Relaxed structures from a DFT study of these cases:
- an O vacancy with added 2 F near the interface of amorphous Al2O3 on bixbyite In2O3(001)
- an O vacancy near the interface of amorphous Al2O3 on bixbyite In2O3(001)

They can include metastable forms and reference structures, such as a clean host or a free molecule. Learned potentials proposed many of the starting structures, and made any amorphous part.

A periodic cell (Al44F2In48O137, charge +1, net moment 1 μB), relaxed in r2SCAN:
231
Lattice="10.1571 0 0 0 10.1571 0 0 0 26.5713" pbc="T T T"
O 6.708 4.075 0.077
O 2.134 4.49 0.159
O 3.907 9.312 0.325
In 0.2 4.912 0.989
In 2.636 7.695 0.968
In 0.217 9.759 1.061
In 2.761 2.733 1.179
In 7.97 2.675 1.168
In 5.311 5.376 1.177
In 7.629 7.687 1.17
In 5.269 0.474 1.293
O 9.339 1.198 2.082
O 1.216 6.385 2.116
O 6.342 9.054 2.131
O 4.26 3.953 2.195
O 4.006 6.73 2.31
O 1.73 9.117 2.408
O 3.676 1.286 2.542
O 8.824 4.138 2.47
O 6.765 6.273 2.493
O 9.094 8.619 2.462
O 6.531 1.702 2.595
O 1.416 3.602 2.592
In 7.86 0.104 3.337
In 2.684 5.204 3.305
In 10.022 2.688 3.676
In 0.507 7.734 3.655
In 5.52 7.723 3.659
In 4.957 2.653 3.76
In 2.667 0.146 3.993
In 7.822 5.223 4.034
O 4.02 8.722 4.733
O 1.379 1.726 4.821
O 6.473 3.685 4.806
O 9.118 6.817 4.791
O 6.798 9.191 4.835
O 8.771 1.292 4.852
O 3.69 4.139 4.88
O 1.756 6.355 4.861
O 9.245 4.049 5.247
O 6.348 6.446 5.218
O 1.26 9.124 5.2
O 4.109 1.343 5.265
In 0.176 0.529 6.224
In 2.712 2.733 6.224
In 7.805 2.731 6.224
In 5.245 4.926 6.227
In 0.173 5.614 6.226
In 2.691 7.802 6.208
In 7.77 7.803 6.203
In 5.248 9.988 6.193
O 9.191 9.162 7.149
O 6.348 1.408 7.157
O 1.302 4.094 7.202
O 4.126 6.48 7.183
O 6.828 4.175 7.547
O 8.755 6.407 7.548
O 3.649 9.258 7.528
O 1.731 1.334 7.574
O 9.141 1.778 7.636
O 1.355 6.863 7.638
O 6.425 8.793 7.604
O 4.046 3.711 7.653
In 7.753 0.229 8.379
In 2.715 5.303 8.428
In 4.867 7.866 8.742
In 9.973 7.855 8.745
In 0.514 2.78 8.76
In 5.597 2.771 8.766
In 2.707 0.258 9.104
In 7.78 5.323 9.092
O 6.423 6.901 9.812
O 6.81 1.369 9.928
O 4.022 1.856 9.941
O 9.141 3.766 9.857
O 1.336 8.859 9.868
O 8.735 9.297 9.89
O 1.738 4.225 9.991
O 3.646 6.469 9.962
O 6.363 4.152 10.301
O 9.215 6.538 10.334
O 4.104 9.257 10.308
O 1.286 1.486 10.351
In 7.705 7.905 11.231
In 0.101 10.145 11.241
In 5.191 0.67 11.33
In 7.803 2.816 11.263
In 0.189 5 11.296
In 5.253 5.697 11.29
In 2.693 7.928 11.283
In 2.702 2.824 11.38
O 6.281 9.264 12.193
O 9.194 1.503 12.348
O 4.132 4.186 12.271
O 1.274 6.551 12.365
O 6.421 1.961 12.628
O 8.808 4.231 12.615
O 6.819 6.465 12.577
O 9.031 8.942 12.569
O 1.674 9.346 12.615
O 4.021 6.997 12.688
O 1.42 3.821 12.815
O 3.642 1.48 12.867
In 7.644 0.297 13.428
In 2.75 5.45 13.545
In 0.329 7.942 13.63
In 5.53 7.891 13.838
In 4.953 2.946 13.893
In 10.012 2.876 13.908
In 7.985 5.396 14.14
In 2.563 0.217 14.244
O 6.956 9.086 14.842
O 9.073 7.093 14.866
O 4.16 9.176 14.901
O 1.048 1.533 15.033
O 4.131 4.724 14.953
O 8.641 1.366 15.135
O 6.7 3.793 15.064
O 5.79 1.414 15.204
O 6.547 6.471 15.272
O 9.412 4.288 15.383
O 0.944 9.068 15.355
O 2.126 6.426 15.475
Al 7.215 2.224 15.795
Al 7.763 7.895 15.808
Al 4.78 0.245 16.023
Al 10.051 0.393 15.965
O 3.3 1.199 16.233
Al 5.84 5.009 16.194
O 1.714 3.936 16.357
Al 3.143 5.114 16.522
Al 1.276 7.623 16.451
F 8.923 9.307 16.57
Al 1.914 2.167 16.743
Al 0.184 4.85 16.77
F 4.772 6.327 16.935
O 4.693 3.889 17.131
O 0.034 6.604 17.338
O 7.41 4.949 17.398
O 0.562 1.127 17.474
O 7.175 7.751 17.477
O 5.577 9.958 17.513
O 7.356 2.108 17.561
O 1.436 8.59 17.913
O 2.697 5.756 18.124
O 9.833 4.006 18.343
Al 8.03 3.567 18.366
Al 7.536 6.355 18.426
O 2.417 2.748 18.506
Al 5.811 8.418 18.47
Al 4.16 3.117 18.565
Al 6.528 0.837 18.695
Al 0.064 7.734 18.905
O 4.118 8.034 18.98
Al 4.062 6.174 19.149
Al 0.7 0.661 19.206
O 6.008 6.427 19.326
Al 2.53 8.659 19.278
O 5.011 1.737 19.388
Al 1.132 3.595 19.448
O 9.679 9.446 19.543
O 8.798 6.784 19.616
O 6.728 9.389 19.609
O 2.414 0.207 19.727
O 4.369 4.406 19.741
O 7.027 3.849 19.772
O 7.706 1.36 20.049
O 1.412 7.506 20.148
O 0.273 2.15 20.16
Al 5.976 5.11 20.604
Al 8.2 9.785 20.625
Al 3.905 0.948 20.74
O 1.833 4.703 20.674
Al 6.515 2.464 20.93
O 4.149 6.272 21.099
Al 1.445 6.29 21.435
Al 8.449 6.705 21.38
O 3.074 2.372 21.509
Al 3.609 4.198 21.478
Al 9.31 2.213 21.599
O 5.526 1.129 21.735
O 3.697 9.394 21.739
O 5.444 3.845 21.831
O 7.152 5.66 21.843
O 7.854 8.338 21.811
O 9.163 0.465 22.009
O 7.786 2.898 22.12
O 9.936 6.031 22.056
Al 3.958 7.646 22.17
O 0.211 3.286 22.617
O 2.315 7.232 22.72
Al 1.916 2.723 22.919
O 1.48 0.848 22.976
Al 6.85 4.12 23.114
O 2.861 4.366 23.108
Al 2.918 10.04 23.183
Al 9.905 4.845 23.434
Al 6.957 8.273 23.356
Al 10.134 10.138 23.39
Al 5.696 1.101 23.464
O 5.223 7.716 23.453
O 0.067 8.467 23.942
O 6.88 9.966 24.018
O 4.09 0.8 24.127
O 6.18 2.627 24.161
O 8.333 4.607 24.174
O 5.932 5.254 24.279
O 0.874 5.721 24.525
O 7.872 7.258 24.451
Al 1.719 7.523 24.473
O 2.539 9.15 24.61
O 1.742 2.923 24.701
O 9.484 0.967 24.791
Al 2.486 4.702 24.942
Al 4.912 6.579 24.869
O 3.186 6.604 25.245
Al 7.901 0.344 25.391
Al 7.441 5.627 25.382
Al 9.395 7.705 25.389
Al 0.501 2.1 25.593
O 4.311 4.351 25.623
Al 3.232 0.307 25.735
Al 5.532 2.973 25.745
O 6.027 6.759 26.301
O 0.88 7.945 26.286
O 8.574 9.113 26.311
O 6.892 1.302 26.444
O 1.612 0.995 26.54
O 4.273 1.831 26.466
O 8.801 6.276 26.545
O 9.684 3.158 26.558

A periodic cell (Al44F2In48O137, charge +2), relaxed in r2SCAN:
231
Lattice="10.1571 0 0 0 10.1571 0 0 0 26.5713" pbc="T T T"
O 8.806 6.308 0.017
O 6.733 4.124 0.054
O 2.22 4.468 0.098
O 3.941 9.313 0.276
In 0.285 4.907 0.979
In 2.647 7.708 0.977
In 0.249 9.786 1.067
In 2.792 2.74 1.173
In 8.021 2.707 1.19
In 7.695 7.729 1.236
In 5.263 0.477 1.304
In 5.37 5.399 1.258
O 9.366 1.224 2.065
O 1.262 6.396 2.102
O 6.359 9.073 2.132
O 4.3 3.952 2.179
O 4.042 6.748 2.319
O 1.767 9.131 2.401
O 3.696 1.294 2.534
O 8.87 4.162 2.469
O 6.818 6.3 2.511
O 9.142 8.661 2.486
O 6.555 1.717 2.559
O 1.448 3.624 2.568
In 2.721 5.214 3.322
In 7.884 0.133 3.353
In 10.067 2.706 3.691
In 0.548 7.741 3.669
In 5.555 7.74 3.693
In 4.989 2.656 3.77
In 2.701 0.149 4.009
In 7.867 5.226 4.06
O 4.046 8.727 4.74
O 8.812 1.303 4.845
O 1.417 1.731 4.815
O 6.514 3.68 4.797
O 9.156 6.822 4.787
O 6.832 9.196 4.835
O 3.728 4.134 4.871
O 1.788 6.358 4.858
O 6.385 6.442 5.22
O 1.296 9.126 5.2
O 4.149 1.34 5.259
O 9.284 4.048 5.25
In 0.211 0.523 6.234
In 2.748 2.726 6.236
In 7.84 2.725 6.238
In 5.281 4.92 6.239
In 0.21 5.608 6.241
In 2.725 7.798 6.226
In 7.809 7.801 6.215
In 5.281 9.988 6.215
O 6.389 1.398 7.162
O 1.335 4.078 7.201
O 4.158 6.469 7.18
O 9.23 9.151 7.157
O 6.86 4.163 7.543
O 8.787 6.392 7.539
O 3.688 9.247 7.531
O 1.771 1.317 7.57
O 9.177 1.761 7.633
O 4.085 3.696 7.65
O 1.389 6.85 7.639
O 6.462 8.784 7.606
In 7.798 0.208 8.4
In 2.746 5.281 8.437
In 0.551 2.749 8.771
In 5.627 2.75 8.776
In 4.911 7.847 8.751
In 10.004 7.835 8.758
In 2.738 0.234 9.11
In 7.814 5.301 9.092
O 6.469 6.885 9.813
O 6.841 1.341 9.929
O 4.057 1.821 9.942
O 9.167 3.728 9.854
O 1.375 8.835 9.863
O 8.776 9.269 9.917
O 1.77 4.183 9.988
O 3.685 6.442 9.952
O 6.403 4.122 10.298
O 9.241 6.497 10.315
O 4.144 9.231 10.306
O 1.308 1.434 10.357
In 5.235 0.63 11.334
In 7.84 2.773 11.267
In 0.202 4.957 11.287
In 5.297 5.674 11.272
In 2.719 7.907 11.271
In 7.774 7.863 11.263
In 0.154 10.073 11.295
In 2.718 2.76 11.378
O 4.166 4.139 12.232
O 6.338 9.229 12.196
O 1.287 6.526 12.288
O 9.231 1.451 12.356
O 6.464 1.914 12.635
O 8.829 4.188 12.622
O 6.843 6.428 12.572
O 9.121 8.851 12.634
O 1.721 9.277 12.65
O 4.066 6.985 12.657
O 1.431 3.763 12.805
O 3.666 1.434 12.88
In 7.715 0.234 13.438
In 2.769 5.419 13.395
In 0.437 7.821 13.767
In 5.55 7.888 13.834
In 10.023 2.827 13.921
In 4.983 2.902 13.86
In 7.971 5.37 14.123
In 2.582 0.154 14.27
O 4.12 4.766 14.884
O 9.046 7.027 14.885
O 6.966 9.069 14.86
O 1.074 1.479 15.049
O 4.183 9.149 14.956
O 8.668 1.323 15.149
O 6.655 3.783 15.068
O 5.799 1.408 15.223
O 1.946 6.347 15.234
O 6.521 6.468 15.261
O 9.312 4.189 15.407
O 1.059 8.989 15.452
Al 7.247 2.216 15.778
Al 7.781 7.879 15.825
Al 10.111 0.302 15.979
Al 4.79 0.248 16.051
Al 5.834 5.029 16.17
O 3.328 1.23 16.291
Al 2.991 5.018 16.277
O 1.604 3.893 16.36
Al 1.509 7.429 16.628
F 8.954 9.261 16.553
Al 1.885 2.126 16.754
Al 0.054 4.812 16.778
O 4.537 4.053 17.111
F 5.027 6.463 17.112
O 7.372 4.966 17.397
O 0.052 6.548 17.386
O 0.555 1.098 17.494
O 7.237 7.785 17.52
O 7.295 2.138 17.556
O 2.684 6.152 17.641
O 5.565 9.959 17.553
O 1.413 8.591 18
Al 7.942 3.582 18.395
O 9.75 3.973 18.372
Al 7.53 6.36 18.449
O 2.364 2.808 18.51
Al 4.096 3.199 18.549
Al 5.841 8.427 18.523
Al 6.501 0.874 18.693
Al 4.14 6.228 18.679
Al 0.035 7.731 18.928
O 4.1 8.03 19.016
Al 0.673 0.625 19.215
O 4.983 1.848 19.377
O 6.022 6.546 19.378
Al 2.515 8.657 19.372
Al 1.038 3.558 19.473
O 4.223 4.616 19.614
O 9.637 9.444 19.584
O 8.781 6.763 19.658
O 6.697 9.454 19.655
O 2.403 0.231 19.754
O 6.904 3.959 19.76
O 7.684 1.438 20.039
O 0.24 2.112 20.188
O 1.376 7.503 20.204
O 1.741 4.755 20.609
Al 8.164 9.805 20.644
Al 3.85 1.02 20.716
Al 5.816 5.264 20.659
Al 6.419 2.538 20.868
Al 3.526 4.332 21.45
O 4.258 6.165 21.372
Al 8.368 6.693 21.402
O 3.007 2.45 21.462
Al 1.353 6.287 21.483
Al 9.207 2.217 21.565
O 5.464 1.152 21.692
O 3.664 9.353 21.744
O 5.34 3.843 21.765
O 7.81 8.338 21.831
O 7.043 5.688 21.938
O 9.078 0.486 22.037
O 7.71 2.956 22.062
O 9.845 6.025 22.105
Al 3.925 7.62 22.229
O 0.099 3.284 22.631
O 2.256 7.231 22.756
O 1.449 0.85 22.932
Al 1.833 2.747 22.858
O 2.691 4.433 23.049
Al 6.753 4.104 23.059
Al 2.887 10.043 23.162
Al 10.103 0.002 23.378
Al 5.672 1.097 23.412
Al 6.944 8.288 23.383
Al 9.778 4.837 23.465
O 5.205 7.767 23.529
O 0.014 8.488 23.953
O 6.865 9.986 24.021
O 4.076 0.799 24.101
O 6.203 2.612 24.104
O 8.154 4.646 24.187
O 5.463 5.12 24.331
O 7.814 7.248 24.498
Al 1.66 7.559 24.493
O 0.767 5.711 24.566
O 2.511 9.168 24.605
O 1.732 2.915 24.654
O 9.486 0.982 24.797
Al 2.386 4.71 24.873
Al 4.833 6.738 24.94
O 4.551 4.328 25.236
O 3.125 6.606 25.288
Al 7.896 0.379 25.379
Al 9.358 7.734 25.406
Al 7.453 5.638 25.51
Al 0.514 2.108 25.584
Al 3.24 0.325 25.709
Al 5.683 2.856 25.754
O 6.009 6.714 26.293
O 0.855 7.978 26.292
O 8.54 9.149 26.323
O 6.893 1.404 26.394
O 4.303 1.868 26.445
O 1.638 1.018 26.534
O 9.695 3.198 26.521

A periodic cell (Al44F2In48O137), relaxed in r2SCAN:
231
Lattice="10.1571 0 0 0 10.1571 0 0 0 26.5713" pbc="T T T"
O 6.483 4.03 0.111
O 1.947 4.5 0.26
O 3.867 9.462 0.357
In 2.664 7.754 0.943
In 7.862 2.689 1.11
In 0.073 4.959 1.054
In 7.581 7.744 1.135
In 0.194 9.809 1.055
In 5.277 0.567 1.25
In 2.691 2.783 1.23
In 5.324 5.427 1.247
O 9.306 1.231 2.085
O 1.188 6.428 2.134
O 6.3 9.093 2.134
O 4.191 4.027 2.224
O 3.995 6.788 2.339
O 1.71 9.162 2.407
O 3.655 1.339 2.545
O 8.736 4.131 2.47
O 6.777 6.329 2.517
O 9.062 8.648 2.462
O 6.498 1.739 2.623
O 1.367 3.63 2.681
In 7.824 0.12 3.314
In 2.647 5.244 3.308
In 0.482 7.763 3.641
In 9.972 2.671 3.668
In 5.512 7.757 3.662
In 4.918 2.683 3.756
In 2.659 0.156 3.981
In 7.796 5.229 4.046
O 1.352 1.71 4.826
O 6.448 3.686 4.819
O 9.11 6.813 4.793
O 4.007 8.734 4.751
O 6.793 9.195 4.847
O 8.744 1.274 4.861
O 3.663 4.151 4.9
O 1.737 6.366 4.877
O 6.328 6.447 5.229
O 1.254 9.116 5.205
O 4.101 1.343 5.271
O 9.217 4.039 5.25
In 0.165 0.509 6.214
In 2.694 2.718 6.212
In 7.79 2.708 6.22
In 5.232 4.911 6.229
In 0.168 5.594 6.212
In 2.681 7.793 6.209
In 7.764 7.788 6.196
In 5.237 9.978 6.195
O 6.348 1.377 7.168
O 1.286 4.065 7.198
O 4.119 6.46 7.189
O 9.194 9.131 7.158
O 6.818 4.144 7.549
O 8.749 6.379 7.545
O 3.658 9.224 7.54
O 1.736 1.297 7.575
O 9.133 1.741 7.635
O 1.354 6.83 7.641
O 6.426 8.765 7.612
O 4.04 3.679 7.662
In 7.768 0.178 8.382
In 2.71 5.268 8.415
In 4.886 7.819 8.745
In 9.97 7.811 8.741
In 0.526 2.721 8.75
In 5.595 2.727 8.758
In 2.712 0.202 9.101
In 7.795 5.269 9.083
O 9.156 3.703 9.839
O 6.446 6.855 9.832
O 6.814 1.298 9.922
O 4.046 1.776 9.928
O 1.354 8.793 9.857
O 8.743 9.236 9.916
O 1.757 4.16 9.973
O 3.66 6.41 9.956
O 6.394 4.084 10.296
O 9.229 6.47 10.326
O 4.127 9.192 10.315
O 1.29 1.41 10.355
In 7.83 2.712 11.232
In 5.227 0.584 11.33
In 2.725 2.739 11.346
In 0.214 4.941 11.271
In 5.275 5.631 11.266
In 7.76 7.821 11.275
In 2.706 7.859 11.278
In 0.141 10.03 11.273
O 4.171 4.089 12.213
O 6.32 9.18 12.235
O 9.214 1.394 12.348
O 1.289 6.485 12.354
O 6.47 1.863 12.623
O 8.835 4.118 12.558
O 6.818 6.379 12.599
O 9.112 8.816 12.624
O 1.725 9.257 12.607
O 4.064 6.926 12.667
O 3.672 1.391 12.842
O 1.437 3.736 12.766
In 2.786 5.355 13.442
In 7.703 0.157 13.47
In 10.049 2.761 13.848
In 0.447 7.839 13.789
In 4.983 2.81 13.868
In 5.526 7.838 13.859
In 7.977 5.251 14.052
In 2.587 0.141 14.239
O 9.042 6.919 14.767
O 4.113 4.555 14.863
O 7.037 8.916 14.908
O 4.199 9.142 14.891
O 1.147 1.554 15.035
O 8.728 1.213 15.148
O 6.727 3.639 15.078
O 5.891 1.254 15.163
O 9.36 4.108 15.324
O 6.523 6.285 15.306
O 2.245 6.394 15.32
O 1.062 9.098 15.351
Al 7.3 2.07 15.783
Al 7.745 7.599 15.769
Al 4.82 0.174 16.046
Al 0.058 0.356 15.971
O 3.417 1.261 16.211
Al 6.034 4.842 16.241
O 1.696 3.931 16.343
Al 3.149 5.011 16.343
Al 1.989 2.162 16.724
Al 0.088 4.733 16.696
Al 1.691 7.217 16.82
F 9.228 9.38 16.862
F 5.285 7.357 17.086
O 4.673 4.138 17.159
O 0.122 6.448 17.165
O 7.453 4.882 17.417
O 0.673 1.151 17.479
O 7.911 7.639 17.509
O 7.316 2.046 17.55
O 5.539 9.907 17.563
O 2.818 6.095 17.764
O 1.313 8.47 18.052
O 9.781 3.906 18.284
Al 9.629 8.03 18.294
Al 7.992 3.466 18.407
O 2.459 2.825 18.458
Al 7.644 6.262 18.523
Al 5.641 8.253 18.55
Al 4.184 3.227 18.579
Al 6.468 0.774 18.711
Al 0.638 0.671 19.205
O 4.005 8.058 19.221
O 4.97 1.805 19.387
Al 1.079 3.559 19.381
O 6.186 6.598 19.375
Al 2.402 8.683 19.447
Al 3.345 6.255 19.497
O 9.581 9.509 19.501
O 8.968 6.783 19.603
O 6.713 9.338 19.572
O 6.92 3.889 19.723
O 4.267 4.575 19.691
O 2.317 0.253 19.788
O 7.637 1.384 20.044
O 0.224 2.162 20.137
O 1.865 4.783 20.377
O 1.968 7.251 20.358
Al 5.902 5.302 20.596
Al 8.138 9.775 20.637
Al 3.866 0.979 20.772
Al 6.44 2.53 20.911
O 4.253 6.255 21.248
Al 8.554 6.725 21.343
Al 3.634 4.211 21.442
O 3.052 2.443 21.527
Al 9.226 2.223 21.565
O 5.48 1.188 21.737
Al 1.605 6.114 21.712
O 5.407 3.912 21.788
O 7.254 5.641 21.762
O 7.85 8.331 21.811
O 3.66 9.487 21.791
O 9.137 0.482 21.989
O 7.719 2.906 22.102
O 10.015 6.057 22.111
Al 3.948 7.72 22.208
O 0.115 3.334 22.527
Al 1.796 2.814 22.839
O 2.493 4.635 22.79
O 2.375 7.314 22.901
O 1.444 0.945 22.964
Al 6.892 4.206 23.081
Al 2.89 10.144 23.227
Al 10.114 0.042 23.389
Al 6.907 8.267 23.355
Al 5.693 1.164 23.477
Al 9.922 4.88 23.47
O 5.181 7.732 23.504
O 0.083 8.543 23.958
O 6.867 9.999 23.987
O 4.074 0.908 24.137
O 6.131 2.706 24.165
O 8.381 4.614 24.198
O 6.082 5.368 24.173
O 7.918 7.335 24.438
O 1.631 3.105 24.62
O 0.819 5.831 24.612
Al 1.731 7.689 24.567
O 2.468 9.336 24.683
O 9.461 1.026 24.78
Al 4.802 6.353 24.892
Al 2.312 4.828 25.13
O 4.093 4.576 25.341
Al 7.448 5.753 25.277
Al 7.895 0.332 25.376
Al 9.418 7.739 25.39
O 3.117 6.808 25.47
Al 0.444 2.208 25.582
Al 5.258 3.263 25.579
Al 3.214 0.458 25.764
O 5.998 6.729 26.29
O 0.846 8.052 26.333
O 8.581 9.123 26.302
O 4.212 1.998 26.441
O 1.576 1.145 26.543
O 6.931 1.165 26.524
O 8.764 6.316 26.548
O 9.58 3.206 26.556

A periodic cell (Al44F2In48O137), relaxed in r2SCAN:
231
Lattice="10.1571 0 0 0 10.1571 0 0 0 26.5713" pbc="T T T"
O 6.508 4.036 0.128
O 1.977 4.516 0.278
O 3.893 9.478 0.347
In 2.689 7.776 0.955
In 7.888 2.696 1.119
In 0.097 4.961 1.085
In 7.61 7.755 1.142
In 0.221 9.836 1.065
In 5.301 0.578 1.249
In 2.715 2.786 1.241
In 5.353 5.432 1.259
O 9.319 1.243 2.086
O 1.205 6.442 2.137
O 6.314 9.097 2.128
O 4.207 4.034 2.232
O 4.011 6.791 2.334
O 1.724 9.169 2.407
O 3.665 1.335 2.544
O 8.742 4.138 2.478
O 6.796 6.342 2.522
O 9.079 8.663 2.465
O 6.507 1.744 2.623
O 1.369 3.635 2.679
In 7.825 0.119 3.321
In 2.655 5.246 3.316
In 0.476 7.758 3.649
In 9.972 2.676 3.68
In 5.513 7.763 3.664
In 4.912 2.673 3.767
In 2.657 0.153 3.989
In 7.781 5.221 4.057
O 1.339 1.698 4.822
O 6.432 3.681 4.821
O 9.093 6.805 4.79
O 3.99 8.718 4.755
O 6.777 9.19 4.846
O 8.733 1.271 4.856
O 3.645 4.134 4.904
O 1.719 6.35 4.878
O 6.298 6.434 5.227
O 1.242 9.106 5.199
O 4.082 1.33 5.274
O 9.194 4.026 5.255
In 0.139 0.488 6.212
In 2.666 2.701 6.223
In 7.759 2.691 6.222
In 5.2 4.901 6.24
In 0.138 5.581 6.217
In 2.654 7.773 6.216
In 7.731 7.77 6.2
In 5.206 9.955 6.205
O 9.162 9.108 7.14
O 6.314 1.357 7.158
O 1.247 4.043 7.201
O 4.076 6.439 7.201
O 6.771 4.115 7.548
O 8.697 6.345 7.535
O 3.614 9.204 7.547
O 1.697 1.274 7.568
O 9.094 1.715 7.623
O 1.31 6.814 7.64
O 6.376 8.734 7.616
O 3.998 3.664 7.668
In 7.725 0.157 8.374
In 2.654 5.24 8.433
In 9.909 7.771 8.742
In 0.471 2.691 8.753
In 5.542 2.697 8.765
In 4.822 7.799 8.765
In 2.651 0.163 9.107
In 7.74 5.228 9.085
O 9.086 3.653 9.836
O 6.367 6.809 9.843
O 6.756 1.27 9.909
O 3.982 1.739 9.917
O 1.29 8.743 9.882
O 8.677 9.187 9.876
O 1.677 4.128 9.984
O 3.582 6.389 9.966
O 1.228 1.346 10.33
O 6.33 4.059 10.3
O 9.154 6.412 10.305
O 4.042 9.15 10.344
In 7.766 2.677 11.25
In 7.679 7.775 11.248
In 5.174 0.554 11.314
In 2.624 2.674 11.335
In 0.114 4.881 11.294
In 5.191 5.593 11.272
In 2.598 7.814 11.313
In 0.066 9.965 11.27
O 4.051 4.059 12.157
O 6.283 9.167 12.213
O 9.164 1.338 12.269
O 1.154 6.442 12.392
O 9.045 8.679 12.536
O 6.361 1.845 12.605
O 8.739 4.093 12.576
O 6.715 6.358 12.656
O 3.951 6.879 12.677
O 1.616 9.2 12.707
O 3.585 1.333 12.823
O 1.325 3.623 12.779
In 2.646 5.279 13.417
In 7.721 0.165 13.476
In 4.882 2.81 13.797
In 5.422 7.866 13.785
In 9.953 2.691 13.936
In 0.309 7.822 13.869
In 7.931 5.269 14.072
In 2.585 0.097 14.255
O 3.917 4.39 14.81
F 9.424 9.61 14.838
O 8.423 1.626 14.884
O 8.832 6.966 14.895
O 6.834 9.039 14.904
O 4.164 9.106 14.958
O 1.067 1.343 15.149
O 6.629 3.817 15.052
O 5.666 1.423 15.253
O 9.424 4.275 15.294
O 2.072 6.176 15.314
O 6.172 6.453 15.452
O 1.382 8.73 15.591
Al 7.108 2.233 15.747
Al 7.494 7.709 15.764
Al 4.798 0.163 16.094
Al 0.301 10.101 16.16
Al 3.072 4.911 16.298
Al 6 4.91 16.288
O 3.329 1.113 16.358
O 1.642 3.826 16.437
Al 0.126 4.814 16.701
Al 1.769 7.296 16.711
Al 1.929 2.064 16.782
O 4.659 4.126 17.136
F 9.37 9.064 17.201
O 0.183 6.525 17.299
O 7.477 4.954 17.397
O 7.28 2.133 17.523
O 7.283 7.749 17.49
O 0.684 1.004 17.586
O 5.625 9.902 17.584
O 2.933 6.129 17.655
O 1.555 8.489 18.119
O 9.792 3.945 18.296
Al 8.02 3.514 18.389
O 2.48 2.782 18.504
Al 7.688 6.356 18.456
Al 4.199 3.212 18.567
Al 10.035 7.998 18.553
Al 5.92 8.331 18.628
Al 6.552 0.85 18.7
O 4.211 8.006 19.029
Al 0.802 0.678 19.332
O 5.058 1.838 19.391
Al 1.112 3.594 19.36
Al 3.41 6.227 19.419
O 6.269 6.613 19.407
Al 2.687 8.735 19.433
O 8.984 6.892 19.562
O 6.837 9.459 19.648
O 6.978 3.941 19.725
O 4.317 4.573 19.675
O 9.813 9.482 19.712
O 2.516 0.287 19.814
O 7.781 1.477 20.015
O 0.34 2.19 20.183
O 1.892 4.882 20.269
O 2.152 7.321 20.338
Al 5.987 5.328 20.607
Al 8.27 9.841 20.691
Al 3.99 1.032 20.79
Al 6.537 2.58 20.907
O 4.344 6.27 21.233
Al 8.605 6.779 21.345
Al 3.739 4.241 21.44
O 3.151 2.482 21.539
Al 9.296 2.279 21.564
O 5.592 1.228 21.736
Al 1.697 6.15 21.671
O 5.492 3.945 21.792
O 7.33 5.683 21.775
O 7.922 8.375 21.829
O 3.786 9.488 21.787
O 9.185 0.555 22.041
O 7.795 2.96 22.109
O 10.093 6.112 22.06
Al 4.028 7.716 22.221
O 0.185 3.389 22.517
O 2.539 4.679 22.706
Al 1.865 2.858 22.826
O 1.521 0.973 22.944
O 2.438 7.346 22.887
Al 6.964 4.236 23.098
Al 2.964 10.154 23.204
Al 0.033 0.084 23.411
Al 9.991 4.937 23.442
Al 6.967 8.298 23.369
Al 5.766 1.192 23.483
O 5.248 7.742 23.521
O 0.134 8.575 23.957
O 6.929 10.025 23.994
O 4.14 0.925 24.122
O 6.193 2.735 24.171
O 8.457 4.662 24.191
O 6.145 5.387 24.186
O 7.976 7.365 24.446
O 1.688 3.156 24.608
O 0.885 5.872 24.589
Al 1.782 7.712 24.556
O 2.519 9.361 24.662
O 9.523 1.06 24.794
Al 4.859 6.367 24.905
Al 2.357 4.876 25.171
O 4.136 4.593 25.326
Al 7.511 5.785 25.282
Al 7.953 0.361 25.385
Al 9.472 7.772 25.401
O 3.162 6.819 25.467
Al 0.497 2.258 25.583
Al 5.298 3.277 25.582
Al 3.255 0.482 25.752
O 6.046 6.74 26.3
O 0.9 8.081 26.326
O 8.63 9.149 26.309
O 4.245 2.015 26.434
O 1.619 1.177 26.532
O 6.963 1.18 26.52
O 9.611 3.23 26.561
O 8.814 6.341 26.554
